Relaxed surfaces of Ga2SiO4 (Pna21)

Miller indices refer to the conventional cell with roughly a = 10.2 Å, b = 8.4 Å, c = 5.1 Å. A slab's termination, or an adsorbate's site, needn't be the most stable one. Unless it was free, the lattice is the bulk crystal's, which may come from another functional.

A (110) slab (16 Ga, 32 O and 8 Si atoms), relaxed in r2SCAN with the first 22 atoms held:
56
Lattice="4.9781 0 0 0 13.0428 0 0 0 26.9105" pbc="T T F"
O 1.878 11.126 11.101
O 4.077 2.361 11.151
O 1.588 8.581 11.393
O 4.443 6.315 11.611
O 4.443 12.793 11.558
Ga 1.23 6.837 11.669
Si 3.733 1.124 12.111
Ga 3.681 10.715 12.247
O 2.145 0.812 12.293
O 1.878 6.401 13.338
Ga 1.191 2.735 13.418
Ga 3.681 5.193 13.492
O 4.367 1.527 13.573
O 4.634 7.116 14.617
Ga 1.191 10.256 14.664
Si 1.244 6.804 14.8
Ga 3.719 1.091 15.241
O 1.954 1.614 15.299
O 1.954 8.178 15.353
O 4.077 12.39 15.518
O 1.588 5.567 15.76
O 4.367 9.845 15.809
Ga 3.545 0.829 6.23
O 1.899 1.385 6.91
O 4.635 2.006 8.199
Ga 1.23 4.9 8.224
Si 1.249 1.649 8.337
O 1.926 3.026 9.027
O 1.956 9.501 8.952
O 4.15 7.212 9.135
Ga 3.566 8.855 9.273
O 1.539 0.425 9.352
O 4.355 4.668 9.435
Ga 3.713 2.921 9.473
O 4.624 10.03 10.133
Si 3.754 5.991 10.151
O 2.158 5.858 10.407
Si 1.243 9.801 10.39
Ga 1.228 12.881 10.998
Ga 3.717 8.09 15.913
O 4.647 2.071 16.504
Si 3.732 11.171 16.52
Si 1.264 1.937 16.759
O 2.135 10.941 16.778
Ga 1.224 5.007 17.438
O 1.866 3.26 17.476
O 4.028 7.504 17.558
Ga 1.077 12.116 17.637
O 1.661 0.716 17.776
O 4.415 4.902 17.883
O 4.445 11.47 17.959
Si 3.738 6.279 18.573
Ga 3.719 3.029 18.686
O 2.146 5.923 18.712
O 4.388 6.543 20.001
Ga 1.056 7.099 20.68

A (210) slab (24 Ga, 48 O and 12 Si atoms), relaxed in r2SCAN:
84
Lattice="4.9781 0 0 0 19.2416 0 0 0 26.1695" pbc="T T F"
O 1.886 1.051 6.619
O 4.632 6.001 7.43
Ga 3.285 0.415 7.57
Ga 3.573 11.006 7.729
O 3.927 18.012 7.795
Si 1.126 1.738 7.882
O 4.504 1.699 7.918
O 1.956 11.93 7.858
Ga 1.28 15.623 7.938
O 1.636 3.258 8.111
Ga 0.884 4.859 8.221
O 2.143 6.089 8.743
Si 3.749 6.073 8.791
Ga 1.119 8.348 8.92
O 4.675 12.914 8.91
O 1.834 0.793 9.095
Si 1.293 12.619 9.133
O 4.427 15.824 9.153
Si 3.776 17.312 9.249
O 1.976 14.124 9.398
O 4.381 4.713 9.513
O 4.234 7.389 9.663
O 2.219 17.198 9.707
Ga 3.771 14.22 9.814
Ga 3.773 3.015 10.31
Ga 1.312 18.698 10.269
O 4.521 18.25 10.377
O 1.551 11.711 10.451
O 1.892 8.055 11.28
Ga 3.659 7.584 11.403
O 4.149 14.201 11.596
O 1.874 19.008 11.997
Ga 1.256 3.667 12.192
Ga 1.21 11.765 12.193
O 4.01 6.037 12.258
O 4.589 8.925 12.31
Si 1.21 8.699 12.608
Ga 3.65 17.848 12.632
O 4.413 11.838 12.76
O 1.869 10.182 12.909
Si 3.722 13.333 12.872
O 4.606 0.734 13.103
O 2.117 13.134 13.067
Si 1.233 0.534 13.298
O 4.358 3.686 13.261
O 1.924 2.029 13.409
Ga 1.161 15.262 13.538
Si 3.699 5.168 13.561
O 2.1 4.943 13.86
O 1.521 7.831 13.911
Ga 3.699 2.102 13.976
Ga 3.745 10.201 13.977
O 4.363 14.102 14.172
O 1.66 18.909 14.574
Ga 1.169 6.283 14.767
O 4.381 5.812 14.89
O 4.04 2.157 15.718
O 2.032 14.859 15.792
Ga 1.284 10.853 15.86
Ga 3.801 14.411 15.9
Ga 1.282 18.889 16.355
O 1.745 6.478 16.506
O 4.708 15.911 16.462
O 1.892 9.154 16.656
O 4.466 18.985 16.772
Si 1.287 15.797 16.921
Si 3.782 1.249 17.037
O 1.937 17.285 17.017
O 4.323 13.075 17.075
Ga 3.608 5.52 17.25
O 2.186 0.954 17.26
Si 1.26 7.794 17.378
O 4.632 7.778 17.427
Ga 3.373 9.008 17.948
O 4.125 10.609 18.059
Ga 3.769 17.486 18.231
O 4.445 1.937 18.312
Si 3.615 12.129 18.287
O 2.015 12.169 18.252
Ga 1.084 2.862 18.44
O 1.438 15.097 18.374
Ga 0.795 13.453 18.6
O 2.143 7.867 18.739
O 4.375 12.816 19.55

A (010) slab (16 Ga, 32 O and 8 Si atoms), relaxed in r2SCAN with the first 36 atoms held:
56
Lattice="4.9781 0 0 0 10.1689 0 0 0 32.7616" pbc="T T F"
Si 1.244 1.373 11.512
O 4.634 1.73 11.459
O 1.588 9.976 11.538
O 1.878 7.058 11.69
O 1.878 1.973 12.904
O 1.588 4.891 13.056
Si 1.244 6.457 13.082
O 4.634 6.814 13.135
Ga 3.681 0.935 13.54
Ga 1.23 3.358 13.932
O 4.443 2.987 14.305
O 1.954 7.181 14.373
Ga 3.719 6.81 14.746
Ga 1.191 9.234 15.138
O 2.145 3.355 15.543
Si 3.733 3.712 15.596
O 4.077 5.277 15.622
O 4.367 8.195 15.773
O 4.367 3.111 16.988
O 4.077 0.193 17.139
O 2.145 8.439 17.219
Si 3.733 8.796 17.166
Ga 1.191 4.149 17.624
Ga 3.719 1.726 18.016
O 1.954 2.097 18.388
O 4.443 8.072 18.457
Ga 1.23 8.443 18.829
Ga 3.681 6.02 19.221
O 4.634 1.73 19.627
Si 1.244 1.373 19.68
O 1.588 9.976 19.706
O 1.878 7.058 19.857
O 1.878 1.973 21.072
O 1.588 4.891 21.223
Si 1.244 6.457 21.249
O 4.634 6.814 21.302
Ga 1.089 7.74 6.795
O 4.411 7.985 7.626
O 4.106 0.128 8.875
Si 3.782 8.68 8.905
O 2.181 8.392 9.05
Ga 3.57 1.294 10.056
O 1.978 2.05 10.223
O 4.449 8.115 10.324
Ga 1.257 8.432 10.626
Ga 3.704 6.083 11.013
Ga 3.704 0.999 21.748
Ga 1.257 3.347 22.136
O 4.449 3.031 22.437
O 1.978 7.135 22.539
Ga 3.57 6.379 22.706
O 2.181 3.308 23.711
Si 3.782 3.595 23.856
O 4.106 5.213 23.887
O 4.411 2.9 25.135
Ga 1.089 2.656 25.966
